Relaxed structures: P63/mmc BN(0001) on C2/m In2Ge2O7(110)

10 cells of BN(0001) on 2 of In2Ge2O7(110), with [11-20] along [001]; the film is strained by +1.5% and −1.6% in the plane and +0.4% along its normal. The learned potential PET-MAD placed the film on the substrate, for up to three pairs of terminations. DFT then relaxed up to 6 Å on each side of the interface, with the rest of the substrate held and the rest of the film rigid, and the same atoms of each slab alone.

The interface (60 B, 16 Ge, 16 In, 60 N and 56 O atoms), relaxed in r2SCAN+rVV10:
208
Lattice="4.9385 0 0 -1.428 10.9699 0 0 0 53.76" pbc="T T F"
O -0.174 2.613 7.074
O -0.888 8.098 7.074
O 2.97 0.142 7.333
O 2.256 5.627 7.333
In 1.258 3.894 7.854
In 0.544 9.379 7.854
Ge 3.795 1.515 8.054
Ge 3.081 7 8.054
O 2.626 2.593 8.879
O 1.912 8.078 8.879
O -0.031 0.961 9.289
O -0.745 6.446 9.289
O 0.613 4.074 9.826
O -0.101 9.559 9.826
Ge -0.31 5.358 10.577
Ge -1.024 10.843 10.577
In 2.067 2.867 10.949
In 1.353 8.352 10.949
O 3.224 4.682 11.377
O 2.51 10.167 11.377
O 1.342 0.969 11.577
O 0.627 6.454 11.577
O 0.866 3.906 12.446
O 0.152 9.391 12.446
O 3.503 2.071 12.461
O 2.789 7.556 12.461
In 2.797 0.142 12.987
In 2.082 5.627 12.987
Ge 4.475 3.225 13.363
Ge 3.761 8.71 13.363
O 3.503 4.422 14.206
O 2.789 9.907 14.206
O 0.327 2.309 14.596
O -0.387 7.794 14.596
O 2.09 0.197 14.987
O 1.376 5.682 14.987
Ge 1.118 1.394 15.83
Ge 0.404 6.879 15.83
In 2.796 4.477 16.205
In 2.082 9.962 16.205
O 4.726 0.713 16.747
O 2.09 2.547 16.732
O 4.012 6.198 16.747
O 1.376 8.032 16.732
O 2.294 0.009 17.696
O 4.217 3.659 17.711
O 1.58 5.494 17.696
O 3.503 9.144 17.711
In 3.51 1.73 18.238
In 2.797 7.214 18.238
Ge 0.25 4.813 18.613
Ge -0.464 10.298 18.613
O -0.007 0.525 19.456
O -0.721 6.01 19.456
O 1.041 3.897 19.846
O 0.327 9.382 19.846
O 2.804 1.784 20.237
O 2.09 7.269 20.237
Ge 1.832 2.982 21.08
Ge 1.118 8.467 21.08
In 4.224 0.58 21.456
In 3.511 6.065 21.456
O 0.502 2.301 21.997
O 2.804 4.135 21.982
O -0.212 7.786 21.997
O 2.09 9.62 21.982
O -0.686 10.726 22.85
O 0.029 5.241 22.851
O 3.084 1.535 23.06
O 2.372 7.019 23.061
In 4.256 3.342 23.489
In 3.542 8.829 23.489
Ge 1.679 0.851 23.852
Ge 0.965 6.337 23.852
O 0.75 2.111 24.636
O 0.04 7.601 24.633
O 1.403 5.21 25.105
O 0.694 10.685 25.096
O 3.701 3.618 25.553
O 2.987 9.1 25.556
Ge 2.514 4.69 26.349
Ge 1.8 10.175 26.349
In 0.102 2.316 26.608
In -0.606 7.8 26.604
O 4.025 0.586 27.078
O 3.321 6.067 27.08
O 1.55 3.593 27.331
O 0.831 9.088 27.338
B 1.347 0.569 30.045
B 3.815 0.57 30.016
N 1.315 2.027 30.031
N 3.785 2.032 30.001
B 2.541 2.773 30.036
B 1.189 9.348 30.046
N 1.161 10.803 30.04
B 0.074 2.771 30.06
N 0.041 4.223 30.098
N 2.514 4.224 30.106
B 1.271 4.959 30.094
B 3.738 4.963 30.116
N 1.238 6.415 30.094
N 3.708 6.418 30.143
B -0.004 7.154 30.13
B 2.465 7.154 30.101
N -0.039 8.607 30.11
N 2.434 8.609 30.067
B 3.66 9.35 30.09
N -1.308 10.803 30.063
N 1.364 0.607 33.344
N 3.833 0.607 33.345
B 1.333 2.062 33.346
B 3.802 2.062 33.347
N 0.091 2.801 33.347
N 2.56 2.801 33.349
B -1.291 10.838 33.346
B 1.178 10.838 33.346
B 0.059 4.257 33.355
B 2.528 4.256 33.355
N 1.286 4.995 33.36
N 3.755 4.995 33.361
B 1.254 6.45 33.362
B 3.724 6.45 33.361
N 0.012 7.189 33.361
N 2.482 7.189 33.361
B -0.018 8.645 33.355
B 2.451 8.645 33.356
N 1.209 9.383 33.353
N 3.678 9.383 33.352
B 1.318 0.566 36.648
B 3.787 0.566 36.648
N 1.287 2.021 36.648
N 3.756 2.021 36.648
B 0.044 2.76 36.648
B 2.514 2.76 36.648
N 0.013 4.215 36.648
N 2.483 4.215 36.648
B 1.24 4.954 36.648
B 3.71 4.954 36.648
N 1.209 6.409 36.648
N 3.678 6.409 36.648
B -0.033 7.148 36.648
B 2.436 7.148 36.648
N -0.064 8.603 36.648
N 2.405 8.603 36.648
B 1.163 9.342 36.648
B 3.632 9.342 36.648
N -1.337 10.797 36.648
N 1.132 10.797 36.648
N 1.32 0.568 39.897
N 3.789 0.568 39.897
B 1.289 2.024 39.897
B 3.758 2.024 39.897
N 0.047 2.762 39.897
N 2.516 2.762 39.897
B 0.015 4.218 39.897
B 2.485 4.218 39.897
N 1.242 4.956 39.897
N 3.712 4.956 39.897
B 1.211 6.412 39.897
B 3.681 6.412 39.897
N -0.031 7.15 39.897
N 2.438 7.15 39.897
B -0.062 8.606 39.897
B 2.407 8.606 39.897
N 1.165 9.344 39.897
N 3.634 9.344 39.897
B -1.335 10.8 39.897
B 1.134 10.8 39.897
B 1.315 0.562 43.246
B 3.785 0.562 43.246
N 1.284 2.017 43.248
N 3.754 2.017 43.248
B 0.042 2.756 43.246
B 2.511 2.756 43.246
N 0.011 4.211 43.248
N 2.48 4.211 43.248
B 1.238 4.95 43.246
B 3.707 4.95 43.246
N 1.207 6.405 43.248
N 3.676 6.405 43.248
B -0.035 7.144 43.246
B 2.434 7.144 43.246
N -0.066 8.599 43.248
N 2.403 8.599 43.248
B 1.161 9.338 43.246
B 3.63 9.338 43.246
N -1.34 10.793 43.248
N 1.13 10.793 43.248
N 1.31 0.579 46.6
N 3.78 0.579 46.6
B 1.279 2.035 46.599
B 3.748 2.035 46.599
N 0.037 2.773 46.6
N 2.506 2.773 46.6
B 0.006 4.229 46.599
B 2.475 4.229 46.599
N 1.233 4.967 46.6
N 3.702 4.967 46.6
B 1.202 6.423 46.599
B 3.671 6.423 46.599
N -0.04 7.161 46.6
N 2.429 7.161 46.6
B -0.072 8.617 46.599
B 2.398 8.617 46.599
N 1.155 9.355 46.6
N 3.625 9.355 46.6
B -1.345 10.811 46.599
B 1.124 10.811 46.599

The strained slab of P63/mmc BN(0001) alone (60 B and 60 N atoms), relaxed in r2SCAN+rVV10:
120
Lattice="4.9385 0 0 -1.428 10.9699 0 0 0 30.24" pbc="T T F"
B 1.372 0.594 6.798
B 3.841 0.593 6.798
N 1.341 2.049 6.798
N 3.81 2.049 6.798
B 0.099 2.787 6.798
B 2.568 2.788 6.798
N 0.067 4.243 6.798
N 2.537 4.243 6.798
B 1.294 4.982 6.798
B 3.764 4.981 6.798
N 1.263 6.437 6.798
N 3.732 6.437 6.798
B 0.021 7.175 6.798
B 2.49 7.176 6.798
N -0.01 8.631 6.798
N 2.46 8.631 6.798
B 1.217 9.37 6.798
B 3.687 9.37 6.798
N -1.283 10.825 6.798
N 1.186 10.825 6.798
N 1.368 0.608 10.129
N 3.838 0.608 10.129
B 1.337 2.063 10.129
B 3.807 2.063 10.129
N 0.095 2.802 10.129
N 2.564 2.801 10.129
B 0.064 4.257 10.129
B 2.533 4.256 10.13
N 1.291 4.996 10.129
N 3.76 4.996 10.129
B 1.261 6.451 10.13
B 3.73 6.451 10.13
N 0.018 7.19 10.129
N 2.487 7.19 10.129
B -0.013 8.645 10.129
B 2.456 8.645 10.13
N 1.214 9.384 10.129
N 3.683 9.384 10.129
B -1.286 10.838 10.13
B 1.183 10.839 10.129
B 1.368 0.607 13.49
B 3.837 0.607 13.49
N 1.337 2.062 13.49
N 3.806 2.062 13.49
B 0.095 2.8 13.49
B 2.564 2.8 13.49
N 0.063 4.256 13.49
N 2.533 4.256 13.49
B 1.291 4.995 13.49
B 3.76 4.995 13.49
N 1.259 6.45 13.49
N 3.729 6.45 13.49
B 0.017 7.189 13.49
B 2.487 7.189 13.49
N -0.014 8.644 13.49
N 2.455 8.644 13.49
B 1.213 9.383 13.49
B 3.682 9.383 13.49
N -1.287 10.838 13.49
N 1.182 10.838 13.49
N 1.37 0.609 16.739
N 3.839 0.609 16.739
B 1.339 2.064 16.739
B 3.808 2.064 16.739
N 0.097 2.803 16.739
N 2.566 2.803 16.739
B 0.066 4.258 16.739
B 2.535 4.258 16.739
N 1.293 4.997 16.739
N 3.762 4.997 16.739
B 1.262 6.452 16.739
B 3.731 6.452 16.739
N 0.019 7.191 16.739
N 2.489 7.191 16.739
B -0.012 8.646 16.739
B 2.458 8.646 16.739
N 1.215 9.385 16.739
N 3.685 9.385 16.739
B -1.285 10.84 16.739
B 1.184 10.84 16.739
B 1.366 0.603 20.088
B 3.835 0.603 20.088
N 1.335 2.058 20.09
N 3.804 2.058 20.09
B 0.092 2.796 20.088
B 2.561 2.796 20.088
N 0.061 4.252 20.09
N 2.531 4.252 20.09
B 1.288 4.99 20.088
B 3.757 4.99 20.088
N 1.257 6.446 20.09
N 3.726 6.446 20.09
B 0.015 7.184 20.088
B 2.484 7.184 20.088
N -0.016 8.639 20.09
N 2.453 8.639 20.09
B 1.211 9.379 20.088
B 3.68 9.379 20.088
N -1.289 10.833 20.09
N 1.18 10.833 20.09
N 1.36 0.62 23.442
N 3.83 0.62 23.442
B 1.329 2.075 23.442
B 3.799 2.075 23.442
N 0.087 2.814 23.442
N 2.556 2.814 23.442
B 0.056 4.269 23.442
B 2.525 4.269 23.442
N 1.283 5.008 23.442
N 3.752 5.008 23.442
B 1.252 6.463 23.442
B 3.721 6.463 23.442
N 0.01 7.202 23.442
N 2.479 7.202 23.442
B -0.021 8.657 23.442
B 2.448 8.657 23.442
N 1.206 9.396 23.442
N 3.675 9.396 23.442
B -1.295 10.851 23.442
B 1.175 10.851 23.442
